Relaxed structures from a DFT study of Zr(NEtMe)4 adsorbed on Si0.5Ge0.5(100)-(2×1), with one Cl on each dimer atom

They can include metastable forms and reference structures, such as a clean host or a free molecule. Learned potentials proposed many of the starting structures, and made any amorphous part.

A slab (C12Cl16Ge56H64N4Si56Zr), relaxed in r2SCAN+rVV10 with the first 64 atoms held:
209
Lattice="15.6507 0 0 0 15.6507 0 0 0 35" pbc="T T F"
H 3.107 1.948 5.04
H 12.512 1.946 5.008
H 0.803 1.963 5.042
H 4.72 1.97 5.039
H 7.02 1.961 5.039
H 8.599 1.957 5.013
H 10.968 1.97 5.013
H 14.876 1.956 5.012
H 0.782 5.863 5
H 3.145 5.868 5.019
H 4.719 5.871 5.035
H 7.013 5.864 5.027
H 8.603 5.864 5.006
H 10.963 5.868 5.009
H 12.541 5.868 5.04
H 14.838 5.865 5.027
H 0.774 9.782 5.013
H 3.142 9.795 5.013
H 4.686 9.771 5.008
H 7.051 9.782 5.012
H 8.629 9.788 5.042
H 10.932 9.774 5.04
H 12.545 9.795 5.039
H 14.845 9.786 5.039
H 0.778 13.689 5.006
H 3.138 13.694 5.009
H 4.716 13.693 5.04
H 7.013 13.69 5.027
H 8.608 13.689 5
H 10.97 13.694 5.019
H 12.544 13.696 5.035
H 14.838 13.69 5.027
Si 1.956 1.956 5.954
Si 5.869 1.956 5.954
Ge 9.782 1.956 5.954
Ge 13.694 1.956 5.954
Ge 1.956 5.869 5.954
Si 5.869 5.869 5.954
Ge 9.782 5.869 5.954
Si 13.694 5.869 5.954
Ge 1.956 9.782 5.954
Ge 5.869 9.782 5.954
Si 9.782 9.782 5.954
Si 13.694 9.782 5.954
Ge 1.956 13.694 5.954
Si 5.869 13.694 5.954
Ge 9.782 13.694 5.954
Si 13.694 13.694 5.954
Ge 1.956 0 7.337
Si 5.869 0 7.337
Si 9.782 0 7.337
Si 13.694 0 7.337
Si 1.956 3.913 7.337
Ge 5.869 3.913 7.337
Ge 9.782 3.913 7.337
Ge 13.694 3.913 7.337
Si 1.956 7.825 7.337
Si 5.869 7.825 7.337
Ge 9.782 7.825 7.337
Si 13.694 7.825 7.337
Ge 1.956 11.738 7.337
Ge 5.869 11.738 7.337
Si 9.782 11.738 7.337
Ge 13.694 11.738 7.337
Ge 7.823 0.002 8.717
Ge 0.023 3.917 8.737
Si 11.742 3.936 8.711
Si 3.893 3.96 8.698
Si 3.915 7.769 8.668
Si 11.766 7.796 8.682
Ge 15.649 7.827 8.717
Ge 7.849 11.742 8.736
Si 3.917 11.761 8.71
Si 11.719 11.785 8.698
Si 3.941 15.62 8.682
Si 11.741 15.594 8.668
Ge 7.82 3.952 8.781
Ge 7.793 7.796 8.757
Ge 15.644 11.776 8.781
Ge 15.618 15.621 8.757
Ge 11.763 1.931 9.987
Ge 3.941 1.952 9.988
Ge 3.94 9.757 9.986
Ge 11.769 9.779 9.988
Si 7.799 1.96 10.061
Si 15.624 1.954 10.06
Si 3.943 5.874 10.121
Si 7.801 9.781 10.061
Si 15.626 9.784 10.062
Si 11.767 13.7 10.123
Si 7.791 5.881 10.217
Ge 11.76 5.875 10.158
Ge 15.636 5.875 10.21
Ge 3.934 13.699 10.158
Ge 7.812 13.7 10.21
Si 15.616 13.705 10.217
Ge 1.948 1.932 11.368
Si 5.875 1.935 11.376
Ge 9.772 1.953 11.367
Si 13.699 1.964 11.378
Ge 1.95 9.78 11.367
Si 5.875 9.788 11.377
Ge 9.776 9.759 11.368
Si 13.704 9.756 11.377
Ge 2.013 5.872 11.59
Si 5.845 5.896 11.567
Ge 9.759 5.905 11.614
Si 13.686 5.87 11.632
Ge 1.933 13.727 11.616
Si 5.861 13.692 11.632
Ge 9.838 13.697 11.593
Si 13.67 13.72 11.568
Si 13.719 0.098 12.831
Si 13.666 3.821 12.845
Si 5.898 7.923 12.83
Si 5.842 11.643 12.846
Si 1.93 0.104 12.9
Si 5.88 0.086 12.851
Ge 9.769 0.087 12.936
Ge 1.985 3.818 12.92
Ge 5.831 3.836 12.859
Ge 9.816 3.833 12.921
Ge 1.948 7.911 12.931
Si 9.76 7.932 12.899
Si 13.703 7.911 12.857
Ge 9.811 11.642 12.922
Ge 1.994 11.656 12.928
Ge 13.661 11.658 12.856
Ge 3.917 0.732 14.093
Si 7.778 0.669 14.126
Si 15.633 0.668 14.086
Ge 11.793 0.775 14.117
Ge 7.808 3.137 14.125
Ge 15.605 3.141 14.096
Si 11.787 3.236 14.122
Si 7.814 8.489 14.087
Si 15.609 8.492 14.118
Ge 3.972 8.595 14.116
Ge 11.74 8.552 14.111
Ge 7.78 10.964 14.098
Si 11.754 11.017 14.145
Ge 15.636 10.959 14.131
Si 3.965 11.056 14.13
Si 3.923 3.193 14.15
Cl 11.802 3.956 16.038
Cl 7.809 7.743 15.997
Cl 15.589 7.777 16.037
Cl 7.748 15.612 16.046
Cl 15.611 15.594 16.002
Cl 3.945 3.877 16.077
Cl 15.575 3.86 16.139
Cl 11.731 7.776 16.137
Cl 4.013 7.852 16.148
Cl 7.734 11.709 16.13
Cl 3.979 11.761 16.05
Cl 11.811 11.755 16.052
Cl 3.93 15.613 16.115
Cl 11.824 0.046 16.154
Cl 7.775 3.849 16.166
Cl 15.61 11.643 16.184
H 9.541 9.924 17.536
H 13.746 6.131 17.608
H 9.798 5.928 18.009
H 13.624 8.84 18.121
H 11.139 9.877 18.251
H 9.742 4.223 18.472
C 10.076 9.95 18.5
H 10.161 12.117 18.541
H 13.817 3.948 18.739
H 8.322 5.262 18.699
C 13.68 6.105 18.707
H 7.692 8.866 18.651
H 12.163 4.564 18.837
C 9.42 5.232 18.773
H 14.708 6.261 19.073
C 13.455 8.479 19.146
C 13.192 4.739 19.156
N 12.832 7.17 19.197
C 9.813 11.296 19.173
N 9.707 8.799 19.298
H 8.748 11.452 19.353
C 8.283 8.73 19.57
H 12.822 9.23 19.645
H 14.421 8.489 19.671
H 8.023 7.753 19.988
N 9.919 5.588 20.085
Zr 10.975 7.345 20.079
H 10.332 11.352 20.133
H 13.214 4.661 20.246
H 7.942 9.492 20.285
H 7.506 4.244 20.598
H 9.935 3.63 20.829
C 9.587 4.634 21.123
C 8.098 4.567 21.456
H 7.734 5.547 21.772
H 10.143 4.912 22.023
H 13.391 7.47 22.036
N 11.335 7.738 22.062
H 7.918 3.857 22.266
H 9.348 8.381 22.28
C 12.595 7.618 22.773
C 10.254 8.249 22.881
H 12.463 5.517 23.272
H 12.819 8.563 23.296
H 10.501 9.23 23.315
H 9.992 7.577 23.709
C 12.635 6.469 23.778
H 13.608 6.424 24.273
H 11.875 6.584 24.552

A slab (C12Cl16Ge56H64N4Si56Zr), relaxed in r2SCAN+rVV10 with the first 64 atoms held:
209
Lattice="15.6507 0 0 0 15.6507 0 0 0 35" pbc="T T F"
H 3.107 1.948 5.04
H 12.512 1.946 5.008
H 0.803 1.963 5.042
H 4.72 1.97 5.039
H 7.02 1.961 5.039
H 8.599 1.957 5.013
H 10.968 1.97 5.013
H 14.876 1.956 5.012
H 0.782 5.863 5
H 3.145 5.868 5.019
H 4.719 5.871 5.035
H 7.013 5.864 5.027
H 8.603 5.864 5.006
H 10.963 5.868 5.009
H 12.541 5.868 5.04
H 14.838 5.865 5.027
H 0.774 9.782 5.013
H 3.142 9.795 5.013
H 4.686 9.771 5.008
H 7.051 9.782 5.012
H 8.629 9.788 5.042
H 10.932 9.774 5.04
H 12.545 9.795 5.039
H 14.845 9.786 5.039
H 0.778 13.689 5.006
H 3.138 13.694 5.009
H 4.716 13.693 5.04
H 7.013 13.69 5.027
H 8.608 13.689 5
H 10.97 13.694 5.019
H 12.544 13.696 5.035
H 14.838 13.69 5.027
Si 1.956 1.956 5.954
Si 5.869 1.956 5.954
Ge 9.782 1.956 5.954
Ge 13.694 1.956 5.954
Ge 1.956 5.869 5.954
Si 5.869 5.869 5.954
Ge 9.782 5.869 5.954
Si 13.694 5.869 5.954
Ge 1.956 9.782 5.954
Ge 5.869 9.782 5.954
Si 9.782 9.782 5.954
Si 13.694 9.782 5.954
Ge 1.956 13.694 5.954
Si 5.869 13.694 5.954
Ge 9.782 13.694 5.954
Si 13.694 13.694 5.954
Ge 1.956 0 7.337
Si 5.869 0 7.337
Si 9.782 0 7.337
Si 13.694 0 7.337
Si 1.956 3.913 7.337
Ge 5.869 3.913 7.337
Ge 9.782 3.913 7.337
Ge 13.694 3.913 7.337
Si 1.956 7.825 7.337
Si 5.869 7.825 7.337
Ge 9.782 7.825 7.337
Si 13.694 7.825 7.337
Ge 1.956 11.738 7.337
Ge 5.869 11.738 7.337
Si 9.782 11.738 7.337
Ge 13.694 11.738 7.337
Ge 7.824 0.004 8.719
Ge 0.023 3.918 8.737
Si 11.743 3.937 8.712
Si 3.893 3.962 8.699
Si 3.916 7.769 8.668
Si 11.766 7.794 8.682
Ge 15.649 7.827 8.717
Ge 7.849 11.742 8.737
Si 3.917 11.759 8.71
Si 11.718 11.784 8.698
Si 3.942 15.622 8.68
Si 11.739 15.596 8.666
Ge 7.82 3.952 8.781
Ge 7.793 7.794 8.758
Ge 15.645 11.776 8.78
Ge 15.618 15.622 8.756
Ge 11.762 1.931 9.986
Ge 3.945 1.954 9.986
Ge 3.94 9.755 9.988
Ge 11.767 9.775 9.988
Si 7.8 1.962 10.066
Si 15.625 1.955 10.06
Si 3.94 5.877 10.126
Si 7.8 9.779 10.061
Si 15.626 9.785 10.062
Si 11.764 13.701 10.117
Si 7.79 5.879 10.22
Ge 11.762 5.876 10.162
Ge 15.637 5.876 10.212
Ge 3.938 13.701 10.152
Ge 7.811 13.701 10.21
Si 15.616 13.706 10.214
Ge 1.952 1.93 11.363
Si 5.876 1.938 11.38
Ge 9.774 1.955 11.371
Si 13.697 1.964 11.374
Ge 1.949 9.775 11.369
Si 5.875 9.789 11.379
Ge 9.775 9.756 11.368
Si 13.702 9.757 11.375
Ge 2.01 5.878 11.598
Si 5.844 5.895 11.572
Ge 9.76 5.901 11.618
Si 13.69 5.872 11.637
Ge 1.939 13.73 11.604
Si 5.861 13.695 11.631
Ge 9.838 13.7 11.591
Si 13.665 13.724 11.557
Si 13.716 0.096 12.823
Si 13.665 3.818 12.843
Si 5.893 7.924 12.833
Si 5.843 11.646 12.847
Ge 13.651 11.667 12.844
Si 1.935 0.101 12.893
Si 5.88 0.088 12.853
Ge 9.77 0.087 12.938
Ge 1.986 3.815 12.914
Ge 5.832 3.837 12.869
Ge 9.82 3.831 12.933
Si 9.756 7.928 12.902
Si 13.714 7.917 12.864
Ge 9.81 11.644 12.918
Ge 2.002 11.662 12.912
Ge 1.937 7.916 12.95
Ge 3.916 0.732 14.095
Si 7.778 0.668 14.128
Si 15.635 0.657 14.071
Ge 11.797 0.77 14.12
Ge 7.811 3.136 14.136
Ge 15.607 3.122 14.073
Si 11.794 3.233 14.135
Si 7.809 8.492 14.086
Si 15.604 8.529 14.149
Ge 3.968 8.598 14.123
Ge 11.744 8.559 14.093
Ge 7.783 10.964 14.096
Si 11.749 11.017 14.143
Ge 15.636 10.995 14.101
Si 3.966 11.06 14.127
Si 3.918 3.193 14.154
Cl 7.79 7.771 16.004
Cl 3.987 11.78 16.042
Cl 7.745 15.599 16.044
Cl 15.614 15.607 15.996
Cl 11.835 0.016 16.147
Cl 15.586 3.808 16.122
Cl 3.928 3.882 16.08
Cl 11.828 3.955 16.051
Cl 11.777 7.804 16.121
Cl 15.58 7.913 16.103
Cl 7.767 11.668 16.142
Cl 11.772 11.686 16.077
Cl 15.589 11.792 16.112
Cl 3.923 15.609 16.116
Cl 7.788 3.839 16.181
Cl 3.988 7.854 16.157
H 14.1 5.885 17.558
H 1.086 5.808 17.715
H 2.376 9.914 17.81
H 14.263 9.908 18.255
H 0.754 10.314 18.338
H 13.577 12.295 18.312
H 2.106 12.327 18.456
C 14.138 5.884 18.66
C 1.784 10.198 18.696
C 0.894 5.837 18.798
H 11.988 5.969 18.838
H 12.778 7.55 18.913
H 12.632 10.065 18.872
H 14.182 4.821 18.951
N 15.329 6.556 19.135
C 13.687 10.28 19.116
H 0.857 4.796 19.153
C 12.865 6.503 19.208
H 3.764 8.463 19.226
C 2.269 11.553 19.209
C 13.883 11.79 19.23
H 1.768 6.311 19.26
H 3.335 11.536 19.442
H 14.934 12.024 19.416
N 1.809 9.131 19.676
H 13.294 12.203 20.05
C 3.141 8.751 20.089
H 1.727 11.832 20.116
H 12.853 6.462 20.301
Zr 0.032 8.246 20.276
N 14.075 9.537 20.303
H 3.673 9.555 20.616
H 3.098 7.897 20.77
H 12.132 9.439 21.127
C 13.16 9.713 21.412
H 0.311 5.431 21.845
H 13.131 10.746 21.784
N 0.334 7.475 22.145
H 13.452 9.073 22.247
H 0.698 9.494 22.607
C 0.338 6.132 22.684
H 13.87 5.985 23.091
C 0.649 8.515 23.106
H 1.283 5.949 23.223
C 14.816 5.836 23.616
H 1.629 8.351 23.578
H 15.553 8.609 23.906
H 14.855 4.804 23.97
H 14.824 6.486 24.493

A slab (C12Cl16Ge56H64N4Si56Zr), relaxed in r2SCAN+rVV10 with the first 64 atoms held:
209
Lattice="15.6507 0 0 0 15.6507 0 0 0 35" pbc="T T F"
H 3.107 1.948 5.04
H 12.512 1.946 5.008
H 0.803 1.963 5.042
H 4.72 1.97 5.039
H 7.02 1.961 5.039
H 8.599 1.957 5.013
H 10.968 1.97 5.013
H 14.876 1.956 5.012
H 0.782 5.863 5
H 3.145 5.868 5.019
H 4.719 5.871 5.035
H 7.013 5.864 5.027
H 8.603 5.864 5.006
H 10.963 5.868 5.009
H 12.541 5.868 5.04
H 14.838 5.865 5.027
H 0.774 9.782 5.013
H 3.142 9.795 5.013
H 4.686 9.771 5.008
H 7.051 9.782 5.012
H 8.629 9.788 5.042
H 10.932 9.774 5.04
H 12.545 9.795 5.039
H 14.845 9.786 5.039
H 0.778 13.689 5.006
H 3.138 13.694 5.009
H 4.716 13.693 5.04
H 7.013 13.69 5.027
H 8.608 13.689 5
H 10.97 13.694 5.019
H 12.544 13.696 5.035
H 14.838 13.69 5.027
Si 1.956 1.956 5.954
Si 5.869 1.956 5.954
Ge 9.782 1.956 5.954
Ge 13.694 1.956 5.954
Ge 1.956 5.869 5.954
Si 5.869 5.869 5.954
Ge 9.782 5.869 5.954
Si 13.694 5.869 5.954
Ge 1.956 9.782 5.954
Ge 5.869 9.782 5.954
Si 9.782 9.782 5.954
Si 13.694 9.782 5.954
Ge 1.956 13.694 5.954
Si 5.869 13.694 5.954
Ge 9.782 13.694 5.954
Si 13.694 13.694 5.954
Ge 1.956 0 7.337
Si 5.869 0 7.337
Si 9.782 0 7.337
Si 13.694 0 7.337
Si 1.956 3.913 7.337
Ge 5.869 3.913 7.337
Ge 9.782 3.913 7.337
Ge 13.694 3.913 7.337
Si 1.956 7.825 7.337
Si 5.869 7.825 7.337
Ge 9.782 7.825 7.337
Si 13.694 7.825 7.337
Ge 1.956 11.738 7.337
Ge 5.869 11.738 7.337
Si 9.782 11.738 7.337
Ge 13.694 11.738 7.337
Ge 7.824 0.003 8.719
Ge 0.024 3.917 8.736
Si 11.742 3.936 8.71
Si 3.893 3.96 8.698
Si 3.915 7.767 8.669
Si 11.767 7.794 8.683
Ge 15.649 7.827 8.719
Ge 7.849 11.74 8.737
Si 3.918 11.759 8.709
Si 11.717 11.784 8.696
Si 3.942 15.621 8.681
Si 11.74 15.596 8.668
Ge 7.82 3.953 8.78
Ge 7.793 7.795 8.759
Ge 15.645 11.775 8.779
Ge 15.618 15.62 8.757
Ge 11.763 1.934 9.987
Ge 3.944 1.954 9.988
Ge 3.941 9.756 9.986
Ge 11.766 9.779 9.987
Si 7.801 1.963 10.063
Si 15.626 1.955 10.059
Si 3.941 5.872 10.125
Si 7.8 9.78 10.064
Si 15.626 9.786 10.063
Si 11.764 13.698 10.117
Si 7.79 5.878 10.221
Ge 11.761 5.872 10.161
Ge 15.637 5.872 10.211
Ge 3.937 13.698 10.153
Ge 7.812 13.698 10.21
Si 15.616 13.702 10.215
Ge 1.951 1.932 11.366
Si 5.878 1.94 11.378
Ge 9.774 1.955 11.37
Si 13.699 1.969 11.374
Ge 1.95 9.78 11.365
Si 5.873 9.79 11.38
Ge 9.776 9.755 11.37
Si 13.7 9.764 11.374
Ge 2.012 5.867 11.596
Si 5.844 5.891 11.572
Ge 9.76 5.899 11.618
Si 13.689 5.864 11.635
Ge 1.938 13.723 11.607
Si 5.861 13.69 11.631
Ge 9.839 13.695 11.592
Si 13.666 13.716 11.559
Si 5.883 0.086 12.845
Si 13.715 0.095 12.809
Si 5.893 7.921 12.83
Si 13.706 7.914 12.845
Si 1.935 0.097 12.888
Ge 9.769 0.084 12.934
Ge 1.982 3.81 12.928
Ge 5.832 3.834 12.874
Ge 9.82 3.83 12.933
Si 13.674 3.816 12.857
Ge 1.943 7.911 12.93
Si 9.758 7.927 12.902
Si 5.841 11.644 12.853
Ge 9.813 11.64 12.923
Ge 1.998 11.657 12.924
Ge 13.656 11.664 12.862
Si 15.631 0.642 14.061
Ge 3.92 0.723 14.087
Si 7.779 0.665 14.126
Ge 11.798 0.766 14.109
Ge 7.812 3.134 14.138
Ge 15.609 3.114 14.112
Si 11.794 3.226 14.131
Si 7.809 8.489 14.084
Si 15.603 8.508 14.109
Ge 3.966 8.591 14.117
Ge 11.747 8.554 14.096
Ge 7.783 10.961 14.097
Ge 15.639 10.971 14.122
Si 3.964 11.052 14.135
Si 3.919 3.184 14.16
Si 11.75 11.015 14.155
Cl 7.786 7.764 16
Cl 15.568 7.809 16.031
Cl 15.585 15.5 15.951
Cl 7.75 15.596 16.043
Cl 11.841 0.018 16.14
Cl 3.922 3.859 16.092
Cl 11.828 3.926 16.055
Cl 3.984 7.833 16.144
Cl 11.775 7.767 16.114
Cl 7.766 11.664 16.143
Cl 11.777 11.698 16.082
Cl 3.976 11.754 16.056
Cl 3.952 15.562 16.094
Cl 7.789 3.83 16.186
Cl 15.601 3.756 16.182
Cl 15.619 11.656 16.174
H 14.07 5.843 17.544
H 2.245 1.672 17.729
H 1.064 5.918 17.745
H 14.144 2.109 18.041
H 0.593 1.376 18.229
H 1.885 14.954 18.423
C 1.619 1.447 18.608
H 12.508 1.846 18.637
C 14.106 5.852 18.646
H 13.714 0.552 18.75
C 13.569 1.637 18.847
H 11.955 5.83 18.809
C 0.858 5.864 18.824
H 12.699 4.228 18.919
H 14.179 6.916 18.929
H 3.657 3.14 19.096
N 15.279 5.153 19.126
C 2.013 0.085 19.176
C 12.814 5.277 19.196
H 0.828 6.896 19.207
H 1.72 5.367 19.283
H 3.057 0.068 19.493
N 1.682 2.542 19.557
C 3.026 2.885 19.962
H 1.389 15.491 20.039
N 13.965 2.161 20.14
Zr 15.587 3.428 20.231
H 12.794 5.336 20.288
H 3.534 2.073 20.501
H 3.013 3.75 20.631
H 12.511 15.437 20.626
H 12.035 2.21 20.962
C 13.038 1.818 21.204
C 12.925 0.321 21.482
H 15.411 6.173 21.668
H 13.906 15.544 21.703
H 13.358 2.334 22.116
N 0.189 4.175 22.142
H 1.659 1.816 22.247
H 12.269 0.139 22.335
H 15.586 1.453 22.403
C 0.023 5.562 22.532
C 0.795 1.901 22.91
H 0.944 5.972 22.974
C 0.528 3.35 23.286
H 14.879 5.678 23.284
H 0.992 1.303 23.801
H 1.417 3.76 23.794
H 15.364 3.391 24.031

A slab (C12Cl16Ge56H64N4Si56Zr), relaxed in r2SCAN+rVV10 with the first 64 atoms held:
209
Lattice="15.6507 0 0 0 15.6507 0 0 0 35" pbc="T T F"
H 3.107 1.948 5.04
H 12.512 1.946 5.008
H 0.803 1.963 5.042
H 4.72 1.97 5.039
H 7.02 1.961 5.039
H 8.599 1.957 5.013
H 10.968 1.97 5.013
H 14.876 1.956 5.012
H 0.782 5.863 5
H 3.145 5.868 5.019
H 4.719 5.871 5.035
H 7.013 5.864 5.027
H 8.603 5.864 5.006
H 10.963 5.868 5.009
H 12.541 5.868 5.04
H 14.838 5.865 5.027
H 0.774 9.782 5.013
H 3.142 9.795 5.013
H 4.686 9.771 5.008
H 7.051 9.782 5.012
H 8.629 9.788 5.042
H 10.932 9.774 5.04
H 12.545 9.795 5.039
H 14.845 9.786 5.039
H 0.778 13.689 5.006
H 3.138 13.694 5.009
H 4.716 13.693 5.04
H 7.013 13.69 5.027
H 8.608 13.689 5
H 10.97 13.694 5.019
H 12.544 13.696 5.035
H 14.838 13.69 5.027
Si 1.956 1.956 5.954
Si 5.869 1.956 5.954
Ge 9.782 1.956 5.954
Ge 13.694 1.956 5.954
Ge 1.956 5.869 5.954
Si 5.869 5.869 5.954
Ge 9.782 5.869 5.954
Si 13.694 5.869 5.954
Ge 1.956 9.782 5.954
Ge 5.869 9.782 5.954
Si 9.782 9.782 5.954
Si 13.694 9.782 5.954
Ge 1.956 13.694 5.954
Si 5.869 13.694 5.954
Ge 9.782 13.694 5.954
Si 13.694 13.694 5.954
Ge 1.956 0 7.337
Si 5.869 0 7.337
Si 9.782 0 7.337
Si 13.694 0 7.337
Si 1.956 3.913 7.337
Ge 5.869 3.913 7.337
Ge 9.782 3.913 7.337
Ge 13.694 3.913 7.337
Si 1.956 7.825 7.337
Si 5.869 7.825 7.337
Ge 9.782 7.825 7.337
Si 13.694 7.825 7.337
Ge 1.956 11.738 7.337
Ge 5.869 11.738 7.337
Si 9.782 11.738 7.337
Ge 13.694 11.738 7.337
Ge 7.823 0.003 8.718
Ge 0.023 3.917 8.737
Si 11.742 3.935 8.711
Si 3.893 3.96 8.699
Si 3.916 7.769 8.667
Si 11.767 7.796 8.682
Ge 15.648 7.828 8.717
Ge 7.849 11.743 8.736
Si 3.917 11.76 8.711
Si 11.719 11.786 8.698
Si 3.942 15.62 8.681
Si 11.74 15.594 8.668
Ge 7.82 3.951 8.78
Ge 7.793 7.795 8.757
Ge 15.645 11.777 8.781
Ge 15.618 15.62 8.757
Ge 11.763 1.931 9.987
Ge 3.943 1.952 9.988
Ge 3.94 9.755 9.988
Ge 11.769 9.779 9.988
Si 7.799 1.961 10.063
Si 15.624 1.954 10.06
Si 3.942 5.875 10.122
Si 7.8 9.781 10.059
Si 15.626 9.786 10.063
Si 11.767 13.7 10.123
Si 7.791 5.879 10.217
Ge 11.76 5.875 10.157
Ge 15.637 5.875 10.21
Ge 3.934 13.7 10.158
Ge 7.811 13.7 10.211
Si 15.615 13.705 10.218
Ge 1.95 1.929 11.366
Si 5.876 1.938 11.379
Ge 9.772 1.953 11.369
Si 13.698 1.964 11.377
Ge 1.949 9.772 11.368
Si 5.876 9.792 11.377
Ge 9.775 9.756 11.364
Si 13.703 9.763 11.377
Ge 2.013 5.875 11.591
Si 5.845 5.894 11.567
Ge 9.759 5.901 11.614
Si 13.686 5.87 11.63
Ge 1.934 13.727 11.615
Si 5.86 13.694 11.633
Ge 9.838 13.697 11.593
Si 13.669 13.72 11.57
Si 13.72 0.098 12.829
Si 13.664 3.822 12.843
Si 5.897 7.923 12.824
Si 1.931 0.103 12.902
Si 5.879 0.089 12.854
Ge 9.769 0.086 12.937
Ge 1.986 3.817 12.912
Ge 5.833 3.838 12.866
Ge 9.817 3.831 12.926
Ge 1.94 7.909 12.944
Si 9.758 7.929 12.896
Si 13.707 7.915 12.85
Si 5.842 11.646 12.85
Ge 9.812 11.639 12.917
Ge 1.995 11.653 12.919
Ge 13.659 11.661 12.866
Ge 3.916 0.736 14.097
Si 7.778 0.669 14.128
Si 15.633 0.672 14.084
Ge 11.795 0.772 14.116
Ge 7.811 3.138 14.135
Ge 15.606 3.143 14.084
Si 11.789 3.232 14.127
Si 7.811 8.49 14.082
Si 15.598 8.491 14.14
Ge 3.974 8.595 14.11
Ge 11.743 8.553 14.094
Ge 7.784 10.961 14.095
Ge 15.642 10.962 14.127
Si 3.963 11.055 14.128
Si 3.919 3.197 14.151
Si 11.747 11.017 14.154
Cl 11.804 3.939 16.047
Cl 7.796 7.765 15.998
Cl 7.746 15.601 16.045
Cl 15.611 15.616 16.007
Cl 11.83 0.033 16.149
Cl 3.929 3.895 16.075
Cl 15.587 3.863 16.124
Cl 11.757 7.741 16.101
Cl 15.546 7.773 16.059
Cl 4.024 7.855 16.142
Cl 7.768 11.662 16.142
Cl 11.755 11.729 16.071
Cl 3.977 11.753 16.051
Cl 3.927 15.617 16.119
Cl 7.787 3.842 16.18
Cl 0.004 11.719 16.154
H 1.936 6.107 17.512
H 13.308 9.817 17.646
H 13.656 5.835 18.073
H 1.782 8.835 18.051
H 14.944 9.796 18.271
H 13.668 4.124 18.514
C 1.932 6.096 18.615
C 13.895 9.849 18.579
H 13.952 12.016 18.624
H 2.152 3.944 18.673
H 12.235 5.124 18.833
C 13.336 5.12 18.846
H 11.549 8.674 18.828
H 0.485 4.501 18.857
H 2.973 6.296 18.918
C 1.524 4.72 19.113
N 1.074 7.136 19.142
C 1.659 8.461 19.078
C 13.65 11.189 19.271
N 13.59 8.688 19.391
H 12.595 11.329 19.512
H 2.645 8.493 19.566
H 1.026 9.192 19.607
C 12.182 8.58 19.724
N 13.899 5.47 20.135
Zr 14.91 7.256 20.115
H 1.611 4.664 20.201
H 11.971 7.604 20.174
H 14.221 11.25 20.201
H 11.848 9.347 20.438
H 13.99 3.498 20.836
H 11.541 4.091 20.78
C 13.649 4.491 21.174
C 12.187 4.396 21.605
H 14.261 4.758 22.04
H 11.836 5.363 21.973
H 1.751 7.406 21.968
N 15.343 7.641 22.087
H 12.07 3.662 22.405
H 13.363 8.265 22.399
C 0.985 7.53 22.741
C 14.298 8.145 22.957
H 0.92 5.418 23.206
H 1.217 8.47 23.268
H 14.556 9.13 23.376
C 1.087 6.366 23.723
H 14.084 7.473 23.799
H 2.077 6.336 24.183
H 0.352 6.448 24.525

The free adsorbate (C12H32N4Zr), relaxed in r2SCAN+rVV10:
49
C12H32N4Zr
Zr 0.014 0.151 -0.23
C -1.861 -2.987 1.48
C -0.691 -2.735 0.532
N -0.917 -1.673 -0.431
C -1.854 -2.024 -1.475
H -2.097 -2.075 2.032
H -2.754 -3.299 0.937
H -1.617 -3.773 2.198
H -0.438 -3.669 0.003
H 0.194 -2.48 1.131
H -1.942 -1.205 -2.194
H -1.522 -2.917 -2.027
H -2.865 -2.234 -1.097
C 0.809 -0.865 3.729
C 1.279 -0.02 2.547
N 0.21 0.6 1.784
C -0.508 1.615 2.523
H 0.115 -1.64 3.398
H 0.3 -0.255 4.476
H 1.658 -1.347 4.22
H 1.977 0.752 2.917
H 1.866 -0.655 1.868
H -1.092 1.206 3.359
H -1.207 2.139 1.866
H 0.176 2.37 2.943
C 2.097 -2.179 -2.037
C 2.765 -0.848 -1.75
N 1.891 0.077 -1.068
C 2.542 1.348 -0.805
H 1.204 -2.041 -2.651
H 1.789 -2.671 -1.113
H 2.781 -2.842 -2.568
H 3.677 -1.016 -1.151
H 3.112 -0.401 -2.697
H 1.867 2.032 -0.269
H 2.841 1.86 -1.732
H 3.441 1.236 -0.18
C -0.78 4.001 -1.771
C -0.762 2.545 -2.229
N -1.087 1.593 -1.187
C -2.47 1.626 -0.753
H -0.488 4.665 -2.588
H -0.083 4.147 -0.942
H -1.772 4.306 -1.436
H 0.234 2.302 -2.611
H -1.459 2.425 -3.075
H -3.165 1.475 -1.592
H -2.748 2.564 -0.252
H -2.662 0.817 -0.033
